Relaxed surfaces of Ta3AlSi5 (C2)

Miller indices refer to the conventional cell with roughly a = 4.8 Å, b = 8.3 Å, c = 6.6 Å, beta = 90.1°. A slab's termination, or an adsorbate's site, needn't be the most stable one. Unless it was free, the lattice is the bulk crystal's, which may come from another functional.

A (001) slab (2 Al, 10 Si and 6 Ta atoms), relaxed in PBEsol with the first 6 atoms held:
18
Lattice="4.7807 0 0 2.3903 4.1469 0 0 0 25.9693" pbc="T T F"
Si 2.369 1.378 11.894
Al 4.759 2.812 11.894
Ta 7.149 4.146 11.894
Si 1.19 0.696 14.075
Si 5.874 3.538 14.102
Ta 3.507 2.111 14.155
Si 1.103 0.684 7.425
Si 5.95 3.586 7.41
Ta 3.495 2.132 7.593
Ta 1.245 2.14 9.614
Si 3.541 0.727 9.716
Si 3.664 3.553 9.687
Si 3.544 0.687 16.333
Ta 1.238 2.113 16.269
Si 3.659 3.538 16.311
Ta 2.37 4.111 18.413
Si 2.366 1.39 18.566
Al 4.73 2.746 18.632

A (20-1) slab (5 Al, 25 Si and 15 Ta atoms), relaxed in PBEsol:
45
Lattice="8.1672 0 0 3.9559 7.1452 0 0 0 24.7176" pbc="T T F"
Si 10.433 5.198 7.485
Ta 5.046 0.481 7.725
Si 3.723 2.811 7.679
Al 5.322 4.94 7.705
Ta 8.016 0.057 7.904
Si 6.835 2.361 7.907
Si 2.413 0.672 8.141
Si 7.943 5.36 8.108
Ta 9.328 3.027 8.255
Si 4.998 2.14 9.749
Ta 3.593 4.446 9.834
Si 10.41 6.794 9.866
Ta 6.755 4.037 10.018
Al 8.163 1.558 10.129
Si 5.315 6.408 10.063
Si 2.486 2.153 10.375
Ta 7.883 6.992 10.371
Si 9.243 4.609 10.493
Si 3.597 6.102 11.982
Ta 6.362 1.276 12.078
Si 5.051 3.665 12.05
Ta 1.38 0.828 12.359
Si 8.14 3.216 12.359
Al 6.765 5.549 12.359
Ta 2.531 3.832 12.639
Si 3.86 1.443 12.735
Si 9.243 6.136 12.668
Si 6.387 2.925 14.225
Si 7.853 0.502 14.343
Ta 4.96 5.269 14.347
Al 1.412 2.393 14.589
Si 2.759 0.088 14.655
Ta 8.093 4.825 14.699
Ta 5.31 0.645 14.883
Si 3.91 2.963 14.851
Si 10.603 5.444 14.969
Ta 7.729 2.085 16.462
Si 6.36 4.426 16.61
Si 4.972 6.994 16.576
Ta 2.796 1.794 16.814
Si 9.519 3.943 16.81
Ta 3.864 4.598 16.993
Al 7.996 6.516 17.013
Si 10.633 6.884 17.039
Si 5.295 2.17 17.233

A (201) slab (5 Al, 25 Si and 15 Ta atoms), relaxed in PBEsol:
45
Lattice="8.1799 0 0 -3.9752 7.149 0 0 0 24.7703" pbc="T T F"
Si 3.916 3.334 7.528
Ta 2.514 0.988 7.706
Al -0.115 1.494 7.716
Si -2.941 5.864 7.686
Ta 1.395 3.814 7.913
Si 2.694 6.13 7.902
Si 4.955 1.126 8.221
Si -0.457 5.756 8.196
Ta -1.867 3.509 8.359
Si 1.043 0.141 9.73
Ta 3.946 4.903 9.831
Si 2.477 2.609 9.856
Ta 6.716 0.82 10.046
Si 0.003 3.182 10.137
Al 1.333 5.5 10.087
Si -1.718 5.076 10.448
Ta 3.522 0.33 10.493
Si 4.928 2.647 10.581
Ta 1.129 1.742 12.026
Si 2.462 4.109 11.986
Si 3.835 6.587 12.022
Si 5.349 0.026 12.385
Al 6.723 2.362 12.385
Ta -0.026 4.796 12.385
Si 3.639 1.891 12.748
Ta 4.925 4.321 12.744
Si -1.835 6.636 12.784
Si -0.335 0.931 14.19
Si 1.042 3.452 14.323
Ta 2.527 5.726 14.278
Si -1.45 4.037 14.633
Ta 5.378 1.607 14.725
Al -0.07 6.325 14.683
Ta 2.113 1.17 14.94
Si -3.153 5.92 14.915
Si 3.567 3.468 15.04
Ta -0.255 2.561 16.411
Si 6.502 0.217 16.55
Si 1.024 4.885 16.574
Si 3.794 0.672 16.868
Ta -1.574 5.56 16.857
Si 2.325 2.767 17.084
Al 5.312 3.113 17.055
Ta 3.592 5.164 17.065
Si 0.756 0.381 17.243

A (13-1) slab (5 Al, 25 Si and 15 Ta atoms), relaxed in PBEsol with the first 14 atoms held:
45
Lattice="8.1574 0 0 -3.9738 7.1498 0 0 0 24.7635" pbc="T T F"
Ta -3.686 7.004 10.527
Si 3.134 4.585 10.557
Al 4.184 0.708 11.996
Si 5.578 3.121 11.954
Ta -1.185 5.503 11.957
Ta -0.078 2.375 12.322
Si 1.294 4.864 12.357
Si 2.653 7.125 12.366
Si 4.494 5.333 12.691
Si 1.74 0.598 12.809
Ta 3.077 3.017 12.78
Ta 5.578 1.516 14.209
Al -1.185 3.871 14.248
Si 0.21 6.284 14.206
Al 2.919 1.37 7.483
Si 4.162 3.921 7.518
Ta -2.592 6.242 7.585
Si -0.153 5.608 7.842
Si 5.452 1.018 7.851
Ta -1.459 3.335 7.887
Si 0.389 1.466 8.191
Si 3.162 6.16 8.211
Ta 1.685 3.821 8.346
Ta 4.172 2.332 9.733
Si -1.183 7.106 9.713
Al 5.553 4.682 9.803
Si 6.685 1.733 10.047
Ta 1.347 6.367 9.978
Si -0.154 3.972 10.12
Si 1.672 2.17 10.39
Si 1.262 3.147 14.604
Ta 2.7 5.597 14.638
Si -0.089 0.908 14.662
Si 3.088 1.329 14.898
Si 4.503 3.786 15.01
Ta -2.286 6.175 14.971
Ta 0.169 4.654 16.431
Si -1.193 2.346 16.496
Al 1.677 7.055 16.656
Ta 1.398 1.655 16.781
Si 2.609 3.999 16.843
Si 4.239 6.525 16.902
Ta 4.375 2.203 17.078
Si -2.39 4.507 17.054
Si -0.821 6.919 17.252

A (110) slab (3 Al, 15 Si and 9 Ta atoms), relaxed in PBEsol with the first 9 atoms held:
27
Lattice="4.7865 0 0 0.0109 6.6254 0 0 0 26.598" pbc="T T F"
Ta 1.226 4.335 11.592
Si 2.52 2.176 12.199
Si 0.023 6.594 12.219
Si 3.63 4.411 12.893
Ta 0.078 2.226 13.578
Ta 2.421 6.59 13.601
Si 1.258 4.38 14.396
Si 2.408 2.142 15.006
Al 0.072 6.586 15.006
Ta 3.61 4.402 7.75
Si 0.055 2.272 8.053
Si 2.422 6.58 8.125
Si 1.219 4.416 8.805
Ta 2.487 2.259 9.41
Ta 4.776 6.604 9.376
Si 3.648 4.4 10.347
Si 0.015 2.147 10.843
Al 2.439 6.608 10.838
Ta 3.631 4.313 15.741
Si 0.165 2.163 16.314
Si 2.401 6.573 16.311
Si 1.242 4.391 17.041
Ta 2.541 2.153 17.696
Ta 4.751 6.612 17.737
Si 3.766 4.298 18.499
Si 0.243 2.289 18.901
Al 2.253 6.233 18.968

A (111) slab (6 Al, 30 Si and 18 Ta atoms), relaxed in PBEsol with the first 22 atoms held:
54
Lattice="8.1799 0 0 2.795 9.156 0 0 0 25.4298" pbc="T T F"
Si 7.827 2.607 10.965
Si 5.367 3.355 10.958
Si 9.224 7.184 10.965
Si 6.764 7.933 10.958
Si 2.107 3.059 11.632
Si 3.505 7.637 11.632
Si 6.436 0.406 12.11
Ta 3.963 1.276 12.128
Si 7.833 4.984 12.11
Ta 5.361 5.854 12.128
Ta 0.692 1.015 12.737
Ta 2.09 5.593 12.737
Ta 6.491 2.942 13.306
Al 3.935 3.741 13.318
Ta 7.888 7.52 13.306
Al 5.332 8.319 13.318
Si 8.971 3.476 13.881
Si 10.368 8.054 13.881
Si 5.019 0.955 14.472
Si 2.559 1.703 14.465
Si 6.417 5.533 14.472
Si 3.957 6.281 14.465
Si 6.04 0.51 7.621
Si 7.438 5.088 7.621
Si 3.516 0.133 8.205
Si 4.914 4.711 8.205
Ta 6.776 2.794 8.628
Ta 8.173 7.372 8.628
Si 1.114 2.169 8.694
Si 2.511 6.747 8.694
Ta 3.551 2.655 9.26
Ta 4.949 7.233 9.26
Ta 7.887 0.058 9.797
Ta 9.284 4.636 9.797
Al 5.322 0.78 9.919
Al 6.72 5.358 9.919
Si 2.184 0.54 10.333
Si 3.581 5.118 10.333
Si 7.514 1.381 15.162
Si 8.911 5.959 15.162
Si 5.031 3.292 15.517
Si 6.428 7.87 15.517
Ta 2.588 4.196 15.694
Ta 3.986 8.774 15.694
Ta 7.415 3.959 16.192
Ta 8.812 8.537 16.192
Ta 3.653 1.209 16.741
Ta 5.05 5.787 16.741
Al 1.099 2.151 16.918
Al 2.496 6.729 16.918
Si 6.253 1.824 17.285
Si 7.651 6.402 17.285
Si 4.364 3.521 17.809
Si 5.762 8.099 17.809

A (131) slab (5 Al, 25 Si and 15 Ta atoms), relaxed in PBEsol with the first 11 atoms held:
45
Lattice="8.1672 0 0 -3.9818 7.1487 0 0 0 24.6857" pbc="T T F"
Al 5.639 3.141 10.487
Si -0.069 1.698 11.949
Ta 1.386 3.991 11.983
Si 2.754 6.392 12.049
Ta 2.425 1.076 12.348
Si -2.925 5.733 12.329
Si 3.894 3.466 12.355
Ta 5.623 1.526 12.697
Si -1.15 3.908 12.694
Al 0.271 6.306 12.736
Si 2.73 4.862 14.199
Si 6.644 2.431 7.529
Ta -0.025 4.733 7.698
Si 1.359 7.092 7.679
Si 3.949 6.811 7.799
Ta 0.987 2.025 7.931
Si 2.465 4.209 7.859
Al -1.232 7.128 8.02
Ta 4.192 2.327 8.22
Si -2.531 4.684 8.17
Si 1.345 5.668 9.744
Ta 6.732 0.813 9.803
Si -0.065 3.207 9.876
Ta 3.854 5.075 10.024
Si 1.103 0.336 10.054
Si 2.434 2.581 10.083
Si 4.176 0.748 10.395
Ta -1.158 5.522 10.402
Ta -0.003 0.014 14.26
Si 1.368 2.385 14.32
Si 3.858 1.738 14.569
Si -1.46 6.651 14.646
Ta 5.21 4.277 14.679
Ta 0.26 4.684 14.915
Si 1.648 7.041 14.908
Al -1.139 2.338 14.964
Ta 2.773 3.178 16.389
Si 1.375 0.911 16.507
Si 4.096 5.586 16.599
Ta 3.949 0.31 16.778
Si 5.245 2.593 16.843
Si -1.401 5.176 16.872
Ta 6.979 0.695 17.09
Si 0.187 3.08 17.064
Al 1.58 5.394 17.414

A (11-1) slab (3 Al, 15 Si and 9 Ta atoms), relaxed in PBEsol with the first 11 atoms held:
27
Lattice="4.7865 0 0 -2.3766 7.8035 0 0 0 24.8516" pbc="T T F"
Si 1.231 7.769 10.368
Al 0.049 2.93 11.005
Si 0.121 5.507 10.967
Si 1.235 0.737 11.659
Ta 2.465 6.281 12.109
Si 2.4 3.646 12.155
Ta 3.603 1.398 12.823
Ta 0.011 4.376 13.329
Si 0.009 6.967 13.363
Si 1.22 2.154 13.885
Si -2.266 7.695 14.483
Al 2.662 0.974 7.346
Si 2.374 3.65 7.477
Si 1.218 6.321 8.229
Ta -0.021 4.071 8.608
Si 0.07 1.5 8.776
Ta -1.149 7.039 9.298
Si 2.43 4.753 9.799
Ta 2.405 2.17 9.857
Al 2.462 5.143 14.531
Si 3.597 2.906 15.201
Ta 2.453 0.636 15.639
Si 0 5.874 15.788
Ta 1.195 3.604 16.242
Si 0.095 1.382 16.79
Ta 2.364 6.657 16.759
Si -1.244 4.327 17.214

A (010) slab (6 Al, 30 Si and 18 Ta atoms), relaxed in PBEsol with the first 20 atoms held:
54
Lattice="4.7807 0 0 0.0436 13.2507 0 0 0 27.3408" pbc="T T F"
Ta 2.39 0 11.597
Ta 2.412 6.625 11.597
Si 1.178 2.181 12.294
Si 3.624 4.444 12.294
Si 1.2 8.807 12.294
Si 3.646 11.069 12.294
Si 0 0 12.976
Si 0.022 6.625 12.976
Ta 3.642 2.261 13.709
Ta 1.161 4.364 13.709
Ta 3.664 8.887 13.709
Ta 1.182 10.99 13.709
Al 2.39 0 14.41
Al 2.412 6.625 14.41
Si 1.275 2.208 15.136
Si 3.527 4.418 15.136
Si 1.297 8.833 15.136
Si 3.549 11.043 15.136
Ta 0 0 15.744
Ta 0.022 6.625 15.744
Ta 0 0 7.701
Si 3.674 2.138 8.174
Si 1.151 11.113 8.174
Si 0.981 4.649 8.499
Si 3.843 8.601 8.499
Si 2.39 0 8.825
Si 2.412 6.625 8.909
Ta 1.239 2.239 9.538
Ta 3.585 11.011 9.538
Ta 3.46 4.325 9.568
Ta 1.364 8.926 9.568
Al 0.022 6.625 10.162
Al 0 0 10.339
Si 3.651 2.201 10.995
Si 1.107 4.399 11.024
Si 3.718 8.852 11.024
Si 1.174 11.05 10.995
Si 3.527 2.197 16.406
Si 1.297 11.054 16.406
Si 1.224 4.454 16.458
Si 3.6 8.797 16.458
Si 2.412 6.625 17.051
Si 2.39 0 17.175
Ta 1.123 2.299 17.834
Ta 3.701 10.952 17.834
Ta 3.545 4.406 17.863
Ta 1.279 8.845 17.863
Al 0.022 6.625 18.545
Al 0 0 18.648
Si 3.413 2.037 18.931
Si 1.411 11.214 18.931
Si 1.204 4.476 19.283
Si 3.62 8.775 19.283
Ta 2.412 6.625 19.647

A (021) slab (3 Al, 15 Si and 9 Ta atoms), relaxed in PBEsol with the first 11 atoms held:
27
Lattice="4.7807 0 0 -2.3686 7.8162 0 0 0 24.8665" pbc="T T F"
Si 2.39 5.132 10.386
Si 1.253 0.333 11.046
Si 1.212 2.921 10.965
Al 0 5.892 11.602
Si 3.547 1.003 12.166
Ta 3.529 3.604 12.207
Ta 2.39 6.6 12.732
Ta 1.23 1.821 13.323
Si 1.115 4.406 13.388
Si 0 7.332 13.901
Si -1.178 5.121 14.48
Si 3.431 0.979 7.522
Si 0.849 6.304 7.472
Al 2.393 3.723 8.022
Ta 1.056 1.404 8.717
Si -1.173 6.634 8.815
Ta 0.033 4.393 9.202
Si 3.49 2.211 9.835
Ta 1.293 7.454 9.867
Si 3.65 2.543 14.556
Al -0.043 0.264 15.13
Ta 1.177 5.781 15.712
Si 1.121 3.245 15.817
Ta 2.364 1.029 16.22
Ta 3.522 3.997 16.737
Si -1.164 6.564 16.788
Si -0.066 1.668 17.245

A (100) slab (10 Al, 50 Si and 30 Ta atoms), relaxed in PBEsol:
90
Lattice="8.2939 0 0 0 13.2508 0 0 0 26.8517" pbc="T T F"
Al 5.675 13.029 7.442
Ta 0.015 0.039 7.552
Si 2.548 0.111 7.622
Si 4.889 4.369 8.619
Si 4.666 10.934 8.636
Si 7.582 11.091 8.599
Si 0.661 2.229 8.659
Si 3.521 2.247 8.682
Si 3.264 8.818 8.666
Si 0.485 8.943 8.749
Ta 1.993 11.04 8.737
Ta 6.269 2.209 8.776
Ta 2.167 4.318 8.79
Si 7.759 4.408 8.762
Ta 6.1 8.894 8.86
Al 1.276 6.685 9.578
Ta 4.127 6.625 9.736
Ta 4.162 0.004 9.774
Si 6.834 6.576 9.802
Al 1.296 0.042 9.91
Si 6.957 13.236 9.874
Si 7.663 2.181 10.992
Si 0.677 4.441 10.971
Ta 6.248 4.352 11.017
Si 7.552 8.834 11.018
Ta 6.126 10.991 10.978
Si 0.563 11.068 10.962
Si 4.809 2.209 11.117
Ta 2.103 2.293 11.105
Si 3.544 4.448 11.068
Si 4.668 8.844 11.108
Ta 1.968 8.89 11.1
Si 3.389 11.086 11.065
Si 2.769 6.626 12.156
Al 5.467 6.646 12.156
Ta 0.014 6.657 12.156
Si 2.762 0.016 12.27
Al 5.47 0.008 12.256
Ta 8.291 0.021 12.289
Si 3.498 2.189 13.413
Ta 2.087 4.388 13.377
Si 4.813 4.438 13.356
Si 7.645 4.475 13.439
Si 3.402 8.817 13.394
Ta 1.998 11.012 13.394
Si 4.718 11.059 13.354
Si 0.666 2.227 13.495
Ta 6.234 2.276 13.474
Si 0.571 8.856 13.498
Ta 6.145 8.903 13.458
Si 7.549 11.098 13.457
Ta 4.144 6.644 14.562
Si 6.909 6.649 14.581
Al 1.323 6.657 14.595
Al 1.32 0.019 14.696
Ta 4.161 0.008 14.695
Si 6.916 0.039 14.696
Ta 6.25 4.372 15.747
Si 0.663 4.456 15.735
Si 0.521 11.072 15.744
Si 7.691 2.216 15.783
Ta 2.101 2.313 15.835
Si 7.536 8.829 15.786
Ta 6.115 11.025 15.752
Si 3.405 11.081 15.834
Si 4.824 2.224 15.881
Si 3.516 4.484 15.86
Si 4.71 8.847 15.889
Ta 1.98 8.924 15.873
Al 5.443 6.622 16.942
Si 2.687 0.089 17.049
Si 2.81 6.68 16.978
Ta 8.274 0.04 17.116
Ta 0.015 6.661 17.077
Al 5.423 13.231 17.273
Ta 1.953 11.021 17.992
Si 3.612 2.257 18.09
Ta 6.314 2.346 18.062
Ta 2.122 4.456 18.076
Ta 6.14 8.875 18.115
Si 4.632 10.972 18.103
Si 0.742 2.295 18.232
Si 4.808 4.436 18.192
Si 7.668 4.418 18.169
Si 0.519 8.982 18.216
Si 7.411 11.098 18.185
Si 3.435 8.824 18.252
Si 6.695 6.554 19.23
Ta 4.162 6.626 19.3
Al 1.528 6.886 19.409

A (130) slab (5 Al, 25 Si and 15 Ta atoms), relaxed in PBEsol with the first 18 atoms held:
45
Lattice="6.6254 0 0 -0.0236 8.2837 0 0 0 25.7126" pbc="T T F"
Ta 2.242 1.998 11.056
Si 2.154 4.839 11.064
Si 2.173 7.477 11.083
Si 6.594 5.511 12.241
Si 4.409 6.866 12.237
Ta 6.586 8.271 12.244
Al 6.602 2.724 12.286
Ta 4.337 4.152 12.301
Si 4.398 1.389 12.352
Ta 2.226 6.137 13.449
Si 2.162 0.694 13.457
Si 2.18 3.332 13.476
Si 6.602 1.366 14.634
Si 4.417 2.721 14.63
Ta 6.594 4.125 14.637
Ta 4.344 0.007 14.695
Si 4.382 5.527 14.746
Al 6.586 6.862 14.679
Al 0.067 2.701 7.452
Si 6.574 5.534 7.505
Si 4.441 6.926 7.541
Si 4.465 1.479 7.613
Ta 6.558 8.242 7.577
Ta 4.403 4.197 7.711
Si 2.218 0.657 8.558
Si 2.195 3.414 8.717
Ta 2.237 6.147 8.665
Si -0.002 1.365 9.835
Ta 6.58 4.128 9.84
Ta 4.363 0.026 9.92
Si 4.432 2.722 9.873
Al 6.597 6.865 9.917
Si 4.384 5.554 9.997
Si 2.174 7.434 15.834
Ta 2.244 1.988 15.927
Si 2.127 4.845 15.855
Ta 4.327 4.123 16.922
Si 6.555 5.542 17.032
Si 4.407 6.81 17.032
Ta 0.02 8.247 16.995
Si 4.488 1.395 17.165
Al 0.008 2.816 17.254
Si 2.388 0.379 18.098
Ta 2.168 6.137 18.117
Si 2.24 3.582 18.215
